Relaxed point defects in SrNb2Se4 (P212121)

Each is one defect in a periodic cell, named by the atoms that it adds and removes. Nearby atoms may have rearranged, and its site needn't be the most stable one. Unless it was free, the lattice is the bulk crystal's, which may come from another functional.

One interstitial Sr atom (Nb32Se64Sr17, charge +2), relaxed in r2SCAN+rVV10:
113
Lattice="-14.0728 0 0 -7.0364 12.2168 0 0 0 -15.4773" pbc="T T T"
Sr -14.944 2.742 -15.44
Sr -7.911 2.662 -15.428
Sr -7.907 8.797 -15.421
Se -9.676 1.505 -13.26
Se -6.137 1.525 -13.27
Se -16.7 7.57 -13.282
Se -13.191 7.583 -13.293
Se -9.679 7.608 -13.267
Se -6.135 7.623 -13.278
Se -18.496 10.69 -13.286
Se -14.949 10.695 -13.311
Se -11.375 10.693 -13.284
Se -2.589 1.539 -13.199
Se -13.224 1.554 -13.213
Se -11.427 4.478 -13.213
Se -4.368 4.477 -13.211
Se -14.952 4.636 -13.205
Se -7.914 4.636 -13.245
Se -7.916 10.771 -13.24
Nb -13.177 9.66 -11.659
Nb -11.441 0.51 -11.597
Nb -7.897 0.494 -11.62
Nb -4.399 0.512 -11.596
Nb -9.645 3.528 -11.583
Nb -13.205 3.575 -11.563
Nb -6.171 3.557 -11.6
Nb -14.937 6.632 -11.584
Nb -11.437 6.59 -11.609
Nb -7.9 6.627 -11.596
Nb -4.403 6.59 -11.609
Nb -16.711 9.633 -11.64
Nb -9.653 9.648 -11.607
Nb -6.167 9.673 -11.627
Nb -0.862 0.509 -11.542
Nb -2.611 3.548 -11.542
Se -9.652 1.439 -9.952
Se -6.163 1.565 -9.954
Se -16.721 7.587 -9.963
Se -9.676 7.577 -9.956
Se -13.169 7.709 -9.971
Se -6.138 7.698 -9.964
Se -18.453 10.663 -9.978
Se -14.941 10.659 -9.992
Se -11.429 10.666 -9.976
Se -2.645 1.457 -9.906
Se -13.168 1.585 -9.911
Se -14.942 4.612 -9.897
Se -11.402 4.561 -9.932
Se -7.91 4.587 -9.93
Se -4.405 4.564 -9.928
Se -7.911 10.658 -9.93
Sr -13.133 5.761 -7.757
Sr -20.203 11.79 -7.764
Sr -13.188 11.807 -7.758
Sr -9.641 3.392 -7.7
Sr -2.621 3.446 -7.698
Sr -6.157 5.755 -7.746
Sr -16.685 9.536 -7.71
Sr -9.683 9.525 -7.699
Se -2.617 1.439 -5.556
Se -13.174 1.573 -5.565
Se -14.926 4.624 -5.551
Se -9.626 1.424 -5.504
Se -6.167 1.551 -5.511
Se -11.395 4.571 -5.532
Se -7.899 4.593 -5.497
Se -4.401 4.57 -5.532
Se -16.689 7.586 -5.477
Se -9.66 7.577 -5.469
Se -13.176 7.7 -5.479
Se -6.133 7.692 -5.471
Se -18.444 10.671 -5.491
Se -14.933 10.668 -5.464
Se -11.427 10.674 -5.489
Se -7.895 10.669 -5.517
Nb -11.4 2.503 -3.904
Nb -4.367 2.503 -3.904
Nb -14.941 2.572 -3.925
Nb -16.705 5.569 -3.866
Nb -13.15 5.594 -3.88
Nb -20.223 11.734 -3.884
Nb -9.637 11.704 -3.863
Nb -7.905 2.552 -3.846
Nb -9.662 5.579 -3.829
Nb -6.126 5.603 -3.848
Nb -18.432 8.638 -3.819
Nb -14.94 8.633 -3.803
Nb -11.409 8.64 -3.82
Nb -7.904 8.66 -3.824
Nb -16.699 11.687 -3.816
Nb -13.166 11.716 -3.833
Se -13.222 1.573 -2.267
Se -2.568 1.553 -2.253
Se -14.922 4.616 -2.25
Se -9.659 1.527 -2.191
Se -6.136 1.547 -2.203
Se -11.429 4.459 -2.241
Se -4.374 4.46 -2.244
Se -7.886 4.626 -2.187
Se -16.687 7.543 -2.16
Se -13.175 7.563 -2.172
Se -9.654 7.62 -2.157
Se -6.14 7.636 -2.17
Se -18.528 10.694 -2.18
Se -14.928 10.721 -2.152
Se -11.356 10.697 -2.178
Se -7.885 10.756 -2.203
Sr -11.562 0.637 -0.022
Sr -4.251 0.643 -0.02
Sr -11.351 6.288 -0.014
Sr -4.461 6.289 -0.013
Sr -16.761 9.61 -0.038
Sr -13.112 9.618 -0.032

One interstitial Nb atom (Nb33Se64Sr16, charge +1), loosely relaxed in r2SCAN+rVV10:
113
Lattice="-14.0728 0 0 -7.0364 12.2168 0 0 0 -15.4773" pbc="T T T"
Sr -11.48 0.354 -15.473
Sr -7.967 2.698 -15.453
Sr -14.926 2.655 -15.446
Sr -14.98 8.808 -15.443
Se -6.833 10.747 -14.557
Nb -8.854 11.285 -13.418
Se -6.17 1.548 -13.255
Se -2.697 1.544 -13.273
Se -6.141 7.652 -13.264
Se -11.434 10.681 -13.266
Se -9.672 1.535 -13.226
Se -4.373 4.54 -13.234
Se -14.95 4.647 -13.211
Se -11.43 4.554 -13.215
Se -7.925 4.67 -13.249
Se -16.698 7.638 -13.22
Se -13.2 7.661 -13.223
Se -9.706 7.697 -13.21
Se -18.285 10.687 -13.162
Se -14.927 10.757 -13.2
Se -13.199 1.575 -13.147
Nb -6.22 9.798 -11.734
Nb -11.415 0.538 -11.55
Nb -7.896 0.541 -11.558
Nb -4.437 0.53 -11.568
Nb -9.657 3.573 -11.575
Nb -6.165 3.593 -11.609
Nb -11.443 6.635 -11.567
Nb -4.405 6.624 -11.596
Nb -7.915 6.663 -11.593
Nb -13.189 9.7 -11.555
Nb -13.196 3.616 -11.546
Nb -2.629 3.564 -11.548
Nb -14.945 6.639 -11.548
Nb -16.647 9.652 -11.524
Nb -0.906 0.598 -11.436
Nb -9.708 9.673 -11.449
Se -6.161 7.793 -10.02
Se -18.505 10.675 -9.96
Se -9.65 1.501 -9.91
Se -2.715 1.509 -9.865
Se -6.16 1.63 -9.925
Se -13.115 1.651 -9.853
Se -14.97 4.602 -9.891
Se -11.405 4.605 -9.914
Se -7.906 4.614 -9.94
Se -4.405 4.596 -9.935
Se -9.654 7.542 -9.879
Se -16.732 7.571 -9.9
Se -13.185 7.716 -9.908
Se -14.939 10.714 -9.883
Se -11.462 10.727 -9.868
Se -7.894 10.704 -9.904
Sr -6.165 5.799 -7.777
Sr -9.672 3.451 -7.672
Sr -13.2 5.718 -7.73
Sr -16.735 9.548 -7.669
Sr -9.678 9.553 -7.655
Sr -20.233 11.846 -7.721
Sr -13.227 11.884 -7.705
Sr -2.655 3.463 -7.642
Se -9.707 1.452 -5.511
Se -2.655 1.451 -5.495
Se -13.244 1.561 -5.485
Se -6.195 1.599 -5.497
Se -11.488 4.54 -5.523
Se -14.97 4.582 -5.489
Se -7.925 4.593 -5.534
Se -4.428 4.574 -5.524
Se -9.724 7.534 -5.545
Se -16.72 7.553 -5.515
Se -13.253 7.681 -5.523
Se -6.178 7.692 -5.53
Se -18.502 10.69 -5.515
Se -14.979 10.708 -5.505
Se -11.473 10.695 -5.527
Se -7.94 10.69 -5.509
Nb -11.457 2.511 -3.863
Nb -4.408 2.532 -3.864
Nb -7.972 2.568 -3.862
Nb -13.209 5.605 -3.856
Nb -9.725 5.551 -3.881
Nb -6.166 5.599 -3.885
Nb -18.465 8.639 -3.888
Nb -11.477 8.635 -3.905
Nb -7.968 8.625 -3.89
Nb -14.99 8.667 -3.856
Nb -13.211 11.725 -3.861
Nb -14.992 2.546 -3.832
Nb -16.746 5.579 -3.839
Nb -20.259 11.686 -3.845
Nb -16.748 11.694 -3.843
Nb -9.713 11.674 -3.844
Se -9.769 7.582 -2.267
Se -6.15 7.623 -2.261
Se -13.225 1.51 -2.196
Se -9.705 1.517 -2.187
Se -2.658 1.506 -2.178
Se -6.214 1.561 -2.224
Se -11.469 4.498 -2.209
Se -4.439 4.513 -2.206
Se -14.971 4.633 -2.187
Se -7.941 4.651 -2.217
Se -16.725 7.634 -2.199
Se -13.231 7.652 -2.214
Se -18.495 10.61 -2.21
Se -11.478 10.6 -2.217
Se -7.967 10.651 -2.229
Se -14.972 10.75 -2.202
Sr -4.516 0.409 -0.111
Sr -7.992 8.34 -0.102
Sr -11.523 6.466 -0.017
Sr -4.373 6.492 -0.026

One interstitial Nb atom (Nb33Se64Sr16, charge +3), loosely relaxed in r2SCAN+rVV10:
113
Lattice="-14.0728 0 0 -7.0364 12.2168 0 0 0 -15.4773" pbc="T T T"
Sr -7.907 8.895 -15.456
Sr -14.902 2.547 -15.449
Sr -7.947 2.72 -15.441
Nb -13.34 9.819 -15.168
Se -13.137 7.693 -13.439
Se -11.41 10.627 -13.414
Se -15.03 10.717 -13.448
Se -13.169 1.52 -13.25
Se -9.699 1.537 -13.267
Se -6.163 1.565 -13.299
Se -11.42 4.534 -13.27
Se -4.397 4.543 -13.266
Se -14.966 4.607 -13.287
Se -16.785 7.646 -13.306
Se -9.624 7.647 -13.252
Se -2.626 1.538 -13.248
Se -7.926 4.677 -13.235
Se -6.195 7.674 -13.221
Se -18.509 10.644 -13.247
Se -7.921 10.788 -13.218
Nb -13.23 9.715 -11.765
Nb -7.909 0.499 -11.67
Nb -4.43 0.502 -11.669
Nb -11.431 6.645 -11.659
Nb -14.958 6.667 -11.692
Nb -16.708 9.661 -11.654
Nb -11.434 0.498 -11.601
Nb -0.874 0.551 -11.574
Nb -13.192 3.586 -11.63
Nb -9.67 3.563 -11.603
Nb -6.171 3.587 -11.621
Nb -2.647 3.569 -11.605
Nb -7.918 6.645 -11.555
Nb -4.42 6.61 -11.612
Nb -9.696 9.663 -11.617
Nb -6.182 9.705 -11.584
Se -13.205 7.74 -10.081
Se -9.644 1.468 -9.976
Se -2.684 1.484 -9.965
Se -6.163 1.56 -10.009
Se -14.942 4.638 -9.987
Se -11.441 4.608 -9.976
Se -16.695 7.596 -10.002
Se -18.44 10.674 -9.953
Se -14.94 10.684 -10.031
Se -11.496 10.683 -10.034
Se -13.173 1.616 -9.943
Se -7.93 4.574 -9.928
Se -4.395 4.573 -9.948
Se -9.718 7.612 -9.948
Se -6.144 7.713 -9.931
Se -7.954 10.717 -9.934
Sr -13.181 5.838 -7.755
Sr -20.203 11.83 -7.762
Sr -9.716 3.407 -7.677
Sr -2.58 3.45 -7.699
Sr -6.162 5.719 -7.746
Sr -16.667 9.53 -7.691
Sr -9.72 9.59 -7.69
Sr -13.229 11.859 -7.725
Se -9.637 1.435 -5.467
Se -2.642 1.474 -5.504
Se -13.178 1.607 -5.542
Se -6.171 1.563 -5.454
Se -14.927 4.643 -5.482
Se -11.456 4.617 -5.501
Se -7.925 4.601 -5.507
Se -4.381 4.593 -5.515
Se -16.664 7.6 -5.461
Se -9.694 7.6 -5.514
Se -6.159 7.717 -5.544
Se -18.415 10.724 -5.504
Se -11.469 10.717 -5.459
Se -7.933 10.76 -5.528
Se -13.21 7.725 -5.424
Se -14.938 10.687 -5.395
Nb -11.41 2.543 -3.877
Nb -14.937 2.559 -3.874
Nb -4.381 2.552 -3.857
Nb -6.144 5.638 -3.876
Nb -18.467 8.665 -3.883
Nb -7.926 8.712 -3.898
Nb -20.203 11.748 -3.889
Nb -7.925 2.58 -3.828
Nb -16.721 5.61 -3.819
Nb -9.682 5.616 -3.844
Nb -13.167 5.65 -3.801
Nb -11.407 8.676 -3.824
Nb -16.687 11.69 -3.752
Nb -13.191 11.714 -3.753
Nb -9.694 11.72 -3.822
Nb -14.949 8.67 -3.738
Se -6.2 7.698 -2.256
Se -13.167 1.54 -2.23
Se -9.671 1.556 -2.172
Se -6.167 1.593 -2.181
Se -2.606 1.556 -2.216
Se -11.428 4.513 -2.206
Se -4.414 4.537 -2.203
Se -14.941 4.586 -2.195
Se -7.903 4.679 -2.2
Se -16.803 7.665 -2.164
Se -9.61 7.678 -2.223
Se -18.512 10.627 -2.211
Se -7.888 10.783 -2.236
Se -11.457 10.613 -2.068
Se -13.115 7.769 -2.046
Se -14.892 10.68 -1.965
Sr -4.363 0.563 -0.054
Sr -15.023 6.699 -0.067
Sr -11.398 0.353 -0.031
Sr -11.14 6.44 -0.048
Sr -4.666 6.504 -0.035

One interstitial Nb atom (Nb33Se64Sr16, charge -1), relaxed in r2SCAN+rVV10:
113
Lattice="-14.0728 0 0 -7.0364 12.2168 0 0 0 -15.4773" pbc="T T T"
Sr -11.458 0.36 -15.452
Sr -11.428 6.466 -15.469
Sr -4.459 6.497 -15.474
Sr -14.889 2.509 -15.43
Sr -7.935 2.668 -15.42
Sr -14.973 8.762 -15.422
Se -7.233 11.573 -15.115
Se -6.136 1.534 -13.257
Se -16.738 7.639 -13.254
Se -6.215 7.743 -13.259
Se -9.685 1.526 -13.22
Se -2.632 1.507 -13.194
Se -4.37 4.537 -13.241
Se -14.937 4.62 -13.214
Se -11.427 4.56 -13.191
Se -7.922 4.672 -13.238
Se -13.177 7.65 -13.244
Se -9.665 7.685 -13.201
Se -18.534 10.679 -13.181
Se -11.339 10.661 -13.228
Se -14.953 10.759 -13.247
Nb -8.678 11.195 -13.222
Se -13.157 1.65 -13.074
Nb -7.893 0.531 -11.581
Nb -4.414 0.518 -11.555
Nb -9.652 3.564 -11.563
Nb -6.159 3.587 -11.612
Nb -14.954 6.644 -11.582
Nb -11.431 6.637 -11.551
Nb -4.445 6.644 -11.611
Nb -16.723 9.676 -11.588
Nb -13.195 9.695 -11.583
Nb -6.336 9.79 -11.596
Nb -11.427 0.53 -11.522
Nb -2.625 3.57 -11.534
Nb -13.18 3.655 -11.491
Nb -7.909 6.653 -11.549
Nb -0.851 0.669 -11.366
Nb -9.766 9.561 -11.371
Se -16.746 7.598 -9.961
Se -6.166 7.777 -9.95
Se -9.628 1.48 -9.909
Se -6.159 1.618 -9.936
Se -14.984 4.649 -9.879
Se -11.379 4.62 -9.891
Se -7.898 4.576 -9.929
Se -4.41 4.617 -9.942
Se -13.211 7.721 -9.926
Se -18.509 10.662 -9.936
Se -14.975 10.694 -9.934
Se -2.724 1.531 -9.831
Se -13.054 1.699 -9.762
Se -9.657 7.464 -9.789
Se -11.51 10.711 -9.849
Se -8.001 10.732 -9.837
Sr -6.188 5.758 -7.788
Sr -20.237 11.809 -7.767
Sr -9.679 3.426 -7.679
Sr -2.654 3.502 -7.66
Sr -13.177 5.73 -7.746
Sr -16.729 9.516 -7.708
Sr -9.726 9.532 -7.661
Sr -13.284 11.873 -7.732
Se -9.735 7.503 -5.55
Se -7.942 10.671 -5.579
Se -9.672 1.433 -5.514
Se -2.659 1.461 -5.537
Se -13.22 1.567 -5.539
Se -6.185 1.573 -5.496
Se -11.47 4.55 -5.52
Se -14.957 4.584 -5.495
Se -7.925 4.569 -5.517
Se -4.426 4.569 -5.518
Se -16.708 7.542 -5.501
Se -13.243 7.66 -5.496
Se -6.15 7.655 -5.546
Se -18.477 10.663 -5.541
Se -14.981 10.671 -5.498
Se -11.51 10.663 -5.541
Nb -7.961 8.592 -3.952
Nb -14.975 2.53 -3.868
Nb -11.433 2.507 -3.89
Nb -4.401 2.521 -3.87
Nb -9.71 5.547 -3.856
Nb -6.162 5.585 -3.872
Nb -18.467 8.625 -3.885
Nb -11.455 8.615 -3.886
Nb -20.243 11.686 -3.917
Nb -13.216 11.703 -3.855
Nb -9.729 11.669 -3.911
Nb -7.945 2.541 -3.848
Nb -16.736 5.559 -3.831
Nb -13.202 5.583 -3.842
Nb -14.984 8.643 -3.833
Nb -16.743 11.673 -3.845
Se -7.969 10.632 -2.393
Se -13.189 1.499 -2.261
Se -6.182 7.628 -2.253
Se -9.694 1.505 -2.191
Se -6.176 1.526 -2.197
Se -2.644 1.482 -2.22
Se -11.458 4.48 -2.2
Se -4.429 4.499 -2.195
Se -14.964 4.583 -2.18
Se -7.928 4.62 -2.203
Se -16.739 7.609 -2.181
Se -13.207 7.625 -2.189
Se -9.698 7.597 -2.232
Se -18.521 10.617 -2.229
Se -11.458 10.604 -2.223
Se -14.974 10.727 -2.187
Sr -7.925 8.722 -0.063
Sr -4.385 0.371 -0.036

One interstitial Nb atom (Nb33Se64Sr16, charge -3), relaxed in r2SCAN+rVV10:
113
Lattice="-14.0728 0 0 -7.0364 12.2168 0 0 0 -15.4773" pbc="T T T"
Sr -11.722 0.342 -15.454
Sr -4.113 0.329 -15.461
Sr -14.964 2.628 -15.428
Sr -7.929 2.588 -15.437
Sr -14.976 8.752 -15.432
Sr -7.982 8.923 -15.375
Se -7.95 11.811 -15.145
Se -9.688 1.494 -13.27
Se -6.074 1.51 -13.319
Se -7.885 4.621 -13.272
Se -9.678 7.518 -13.277
Se -16.752 7.641 -13.266
Se -13.181 7.625 -13.274
Se -6.228 7.715 -13.264
Se -11.316 10.595 -13.255
Se -14.957 10.751 -13.292
Se -11.409 4.534 -13.23
Se -4.339 4.542 -13.248
Se -14.924 4.652 -13.192
Se -18.552 10.702 -13.217
Se -2.574 1.603 -13.101
Se -13.125 1.707 -13.138
Nb -8.566 11.274 -12.737
Nb -7.853 0.519 -11.636
Nb -4.405 0.495 -11.593
Nb -9.631 3.534 -11.602
Nb -6.124 3.552 -11.636
Nb -11.423 6.58 -11.572
Nb -7.933 6.592 -11.565
Nb -4.457 6.634 -11.612
Nb -14.951 6.662 -11.583
Nb -16.728 9.696 -11.614
Nb -13.199 9.687 -11.635
Nb -6.277 9.771 -11.618
Nb -11.426 0.587 -11.53
Nb -2.615 3.632 -11.494
Nb -13.129 3.68 -11.49
Nb -9.814 9.342 -11.483
Nb -0.63 0.906 -11.299
Se -8.068 10.786 -10.056
Se -9.571 1.459 -9.953
Se -6.124 1.586 -9.965
Se -7.88 4.516 -9.954
Se -16.757 7.621 -9.979
Se -6.189 7.762 -9.955
Se -14.96 10.694 -9.973
Se -11.33 4.613 -9.904
Se -4.428 4.626 -9.927
Se -14.951 4.683 -9.862
Se -13.195 7.728 -9.947
Se -18.492 10.696 -9.939
Se -11.481 10.662 -9.917
Se -2.707 1.548 -9.821
Se -9.66 7.38 -9.767
Se -12.909 1.806 -9.637
Sr -20.319 11.778 -7.869
Sr -13.122 5.742 -7.784
Sr -6.241 5.747 -7.814
Sr -9.71 9.513 -7.762
Sr -13.237 11.839 -7.789
Sr -9.686 3.375 -7.714
Sr -2.655 3.528 -7.695
Sr -16.727 9.547 -7.749
Se -2.676 1.463 -5.59
Se -13.226 1.554 -5.592
Se -4.452 4.584 -5.552
Se -9.748 7.502 -5.579
Se -6.159 7.642 -5.569
Se -11.494 10.65 -5.577
Se -18.494 10.66 -5.577
Se -7.95 10.655 -5.632
Se -9.681 1.423 -5.518
Se -6.213 1.56 -5.531
Se -11.459 4.544 -5.538
Se -7.945 4.549 -5.516
Se -14.958 4.614 -5.546
Se -16.73 7.564 -5.531
Se -13.243 7.669 -5.522
Se -14.983 10.673 -5.529
Nb -7.97 8.58 -3.992
Nb -20.256 11.686 -3.96
Nb -9.719 11.671 -3.95
Nb -14.988 2.546 -3.935
Nb -11.454 2.493 -3.914
Nb -4.422 2.527 -3.921
Nb -16.752 5.574 -3.874
Nb -13.203 5.592 -3.878
Nb -9.715 5.554 -3.862
Nb -6.181 5.588 -3.879
Nb -18.495 8.624 -3.902
Nb -14.995 8.644 -3.861
Nb -11.449 8.616 -3.904
Nb -16.755 11.662 -3.865
Nb -13.214 11.696 -3.889
Nb -7.954 2.514 -3.845
Se -7.952 10.607 -2.444
Se -13.247 1.511 -2.303
Se -2.654 1.517 -2.303
Se -11.449 10.623 -2.256
Se -9.738 1.473 -2.188
Se -6.143 1.497 -2.209
Se -11.476 4.471 -2.229
Se -4.431 4.503 -2.227
Se -14.977 4.598 -2.239
Se -7.94 4.597 -2.204
Se -16.757 7.609 -2.203
Se -13.212 7.63 -2.216
Se -9.684 7.618 -2.231
Se -6.224 7.646 -2.247
Se -18.542 10.619 -2.248
Se -14.973 10.72 -2.216
Sr -11.434 6.442 -0.027
Sr -4.51 6.498 -0.002

One interstitial Nb atom (Nb33Se64Sr16, charge +2, atomic moments summing to 2.4 μB), loosely relaxed in r2SCAN+rVV10:
113
Lattice="-14.0728 0 0 -7.0364 12.2168 0 0 0 -15.4773" pbc="T T T"
Sr -14.897 2.536 -15.435
Sr -7.956 2.71 -15.432
Sr -7.918 8.892 -15.443
Nb -13.224 9.774 -15.325
Se -13.174 7.671 -13.415
Se -14.969 10.706 -13.421
Se -11.427 10.675 -13.385
Se -9.68 1.521 -13.254
Se -6.162 1.575 -13.288
Se -11.42 4.532 -13.271
Se -4.397 4.546 -13.261
Se -14.967 4.607 -13.277
Se -16.782 7.644 -13.306
Se -9.633 7.647 -13.254
Se -13.162 1.521 -13.245
Se -2.63 1.539 -13.234
Se -7.924 4.679 -13.239
Se -6.196 7.678 -13.225
Se -18.486 10.639 -13.242
Se -7.916 10.796 -13.226
Nb -7.883 0.497 -11.652
Nb -11.437 6.638 -11.654
Nb -14.966 6.665 -11.668
Nb -13.216 9.71 -11.711
Nb -11.432 0.497 -11.597
Nb -4.438 0.518 -11.639
Nb -0.869 0.551 -11.57
Nb -13.19 3.588 -11.623
Nb -9.666 3.564 -11.601
Nb -6.173 3.596 -11.613
Nb -2.647 3.57 -11.594
Nb -7.917 6.647 -11.558
Nb -4.424 6.616 -11.609
Nb -16.688 9.648 -11.647
Nb -9.689 9.675 -11.622
Nb -6.178 9.708 -11.587
Se -13.201 7.729 -10.053
Se -9.642 1.466 -9.97
Se -2.676 1.488 -9.951
Se -6.165 1.582 -9.981
Se -14.944 4.635 -9.974
Se -11.435 4.61 -9.968
Se -16.703 7.596 -9.988
Se -9.719 7.617 -9.954
Se -18.435 10.673 -9.953
Se -14.933 10.681 -10.007
Se -11.476 10.688 -10.009
Se -13.169 1.617 -9.94
Se -7.933 4.585 -9.923
Se -4.397 4.583 -9.942
Se -6.149 7.72 -9.928
Se -7.95 10.715 -9.932
Sr -6.163 5.725 -7.754
Sr -13.183 5.82 -7.758
Sr -20.204 11.827 -7.774
Sr -9.709 3.408 -7.692
Sr -2.591 3.453 -7.702
Sr -16.674 9.534 -7.705
Sr -9.711 9.581 -7.699
Sr -13.217 11.859 -7.742
Se -9.644 1.443 -5.479
Se -2.644 1.474 -5.506
Se -13.179 1.602 -5.544
Se -6.173 1.574 -5.475
Se -14.931 4.634 -5.484
Se -11.452 4.615 -5.504
Se -7.93 4.61 -5.51
Se -4.386 4.594 -5.515
Se -16.677 7.592 -5.476
Se -9.701 7.602 -5.506
Se -6.17 7.715 -5.543
Se -18.425 10.719 -5.516
Se -11.464 10.712 -5.465
Se -7.937 10.755 -5.53
Se -13.205 7.718 -5.434
Se -14.942 10.689 -5.43
Nb -11.412 2.545 -3.878
Nb -14.937 2.553 -3.874
Nb -4.388 2.551 -3.86
Nb -6.149 5.637 -3.873
Nb -18.473 8.664 -3.89
Nb -7.932 8.714 -3.892
Nb -20.208 11.743 -3.891
Nb -7.928 2.583 -3.839
Nb -16.724 5.611 -3.821
Nb -13.169 5.642 -3.809
Nb -9.686 5.616 -3.839
Nb -14.961 8.671 -3.765
Nb -11.415 8.677 -3.82
Nb -16.689 11.691 -3.777
Nb -13.201 11.724 -3.785
Nb -9.694 11.722 -3.827
Se -6.2 7.701 -2.252
Se -13.164 1.534 -2.227
Se -9.672 1.551 -2.182
Se -6.178 1.584 -2.192
Se -2.609 1.556 -2.216
Se -11.428 4.513 -2.2
Se -4.415 4.537 -2.201
Se -14.942 4.577 -2.197
Se -7.905 4.674 -2.198
Se -16.801 7.673 -2.171
Se -9.62 7.679 -2.211
Se -18.506 10.631 -2.221
Se -7.892 10.783 -2.231
Se -13.143 7.742 -2.069
Se -11.471 10.641 -2.075
Se -14.899 10.685 -2.028
Sr -15.046 6.664 -0.059
Sr -11.38 0.341 -0.018
Sr -4.367 0.61 -0.038
Sr -11.179 6.455 -0.035
Sr -4.666 6.507 -0.023

One interstitial Nb atom (Nb33Se64Sr16, charge -2, atomic moments summing to 0.8 μB), loosely relaxed in r2SCAN+rVV10:
113
Lattice="-14.0728 0 0 -7.0364 12.2168 0 0 0 -15.4773" pbc="T T T"
Sr -11.726 0.338 -15.461
Sr -4.12 0.328 -15.474
Sr -14.965 2.636 -15.445
Sr -7.924 2.584 -15.446
Sr -14.975 8.751 -15.446
Sr -7.957 8.907 -15.413
Se -7.974 11.808 -15.159
Se -9.698 1.492 -13.279
Se -6.074 1.508 -13.309
Se -7.892 4.617 -13.27
Se -9.672 7.527 -13.272
Se -16.745 7.636 -13.27
Se -13.175 7.631 -13.275
Se -6.22 7.693 -13.271
Se -14.949 10.747 -13.297
Se -11.422 4.535 -13.232
Se -4.348 4.546 -13.245
Se -14.934 4.651 -13.189
Se -11.289 10.619 -13.244
Se -18.552 10.675 -13.227
Se -2.59 1.617 -13.105
Se -13.161 1.694 -13.118
Nb -8.495 11.243 -12.749
Nb -7.868 0.515 -11.642
Nb -4.388 0.505 -11.58
Nb -11.43 0.55 -11.553
Nb -9.645 3.533 -11.608
Nb -6.132 3.556 -11.636
Nb -11.427 6.582 -11.571
Nb -7.918 6.592 -11.567
Nb -4.45 6.636 -11.612
Nb -14.95 6.666 -11.586
Nb -16.724 9.688 -11.622
Nb -13.188 9.692 -11.636
Nb -6.258 9.722 -11.609
Nb -2.631 3.634 -11.489
Nb -13.143 3.68 -11.492
Nb -9.814 9.357 -11.473
Nb -0.738 0.951 -11.271
Se -9.593 1.455 -9.967
Se -6.144 1.582 -9.975
Se -7.89 4.513 -9.959
Se -16.75 7.622 -9.978
Se -13.191 7.731 -9.953
Se -14.957 10.694 -9.98
Se -8.052 10.78 -10.049
Se -11.338 4.606 -9.905
Se -4.438 4.634 -9.925
Se -14.952 4.688 -9.862
Se -6.184 7.739 -9.942
Se -18.489 10.685 -9.949
Se -11.477 10.669 -9.906
Se -2.761 1.569 -9.777
Se -9.657 7.382 -9.772
Se -12.929 1.773 -9.679
Sr -6.253 5.729 -7.793
Sr -13.12 5.752 -7.774
Sr -20.307 11.776 -7.847
Sr -13.237 11.846 -7.776
Sr -9.685 3.372 -7.707
Sr -2.654 3.564 -7.67
Sr -16.717 9.544 -7.739
Sr -9.705 9.512 -7.744
Se -2.672 1.469 -5.593
Se -13.223 1.561 -5.592
Se -9.744 7.498 -5.578
Se -6.157 7.642 -5.57
Se -18.489 10.661 -5.578
Se -11.491 10.654 -5.577
Se -7.947 10.658 -5.631
Se -9.679 1.424 -5.516
Se -6.213 1.565 -5.528
Se -11.456 4.545 -5.536
Se -7.948 4.547 -5.51
Se -14.949 4.621 -5.54
Se -4.455 4.586 -5.545
Se -16.726 7.562 -5.532
Se -13.24 7.674 -5.521
Se -14.98 10.677 -5.528
Nb -7.965 8.58 -3.993
Nb -20.25 11.691 -3.962
Nb -9.716 11.676 -3.952
Nb -11.451 2.495 -3.912
Nb -4.419 2.527 -3.921
Nb -14.985 2.551 -3.934
Nb -16.75 5.575 -3.873
Nb -13.197 5.596 -3.876
Nb -9.715 5.553 -3.858
Nb -6.182 5.589 -3.877
Nb -18.491 8.625 -3.905
Nb -14.992 8.647 -3.862
Nb -11.445 8.619 -3.905
Nb -16.752 11.663 -3.864
Nb -13.21 11.699 -3.889
Nb -7.954 2.514 -3.841
Se -7.946 10.61 -2.452
Se -13.245 1.515 -2.303
Se -2.651 1.52 -2.304
Se -11.444 10.624 -2.258
Se -9.738 1.472 -2.185
Se -6.14 1.497 -2.209
Se -11.474 4.47 -2.225
Se -4.43 4.5 -2.228
Se -14.973 4.605 -2.239
Se -7.939 4.599 -2.2
Se -16.754 7.613 -2.208
Se -13.208 7.635 -2.218
Se -9.682 7.62 -2.232
Se -6.217 7.647 -2.25
Se -18.539 10.618 -2.249
Se -14.97 10.723 -2.217
Sr -11.431 6.448 -0.038
Sr -4.494 6.49 -0.018
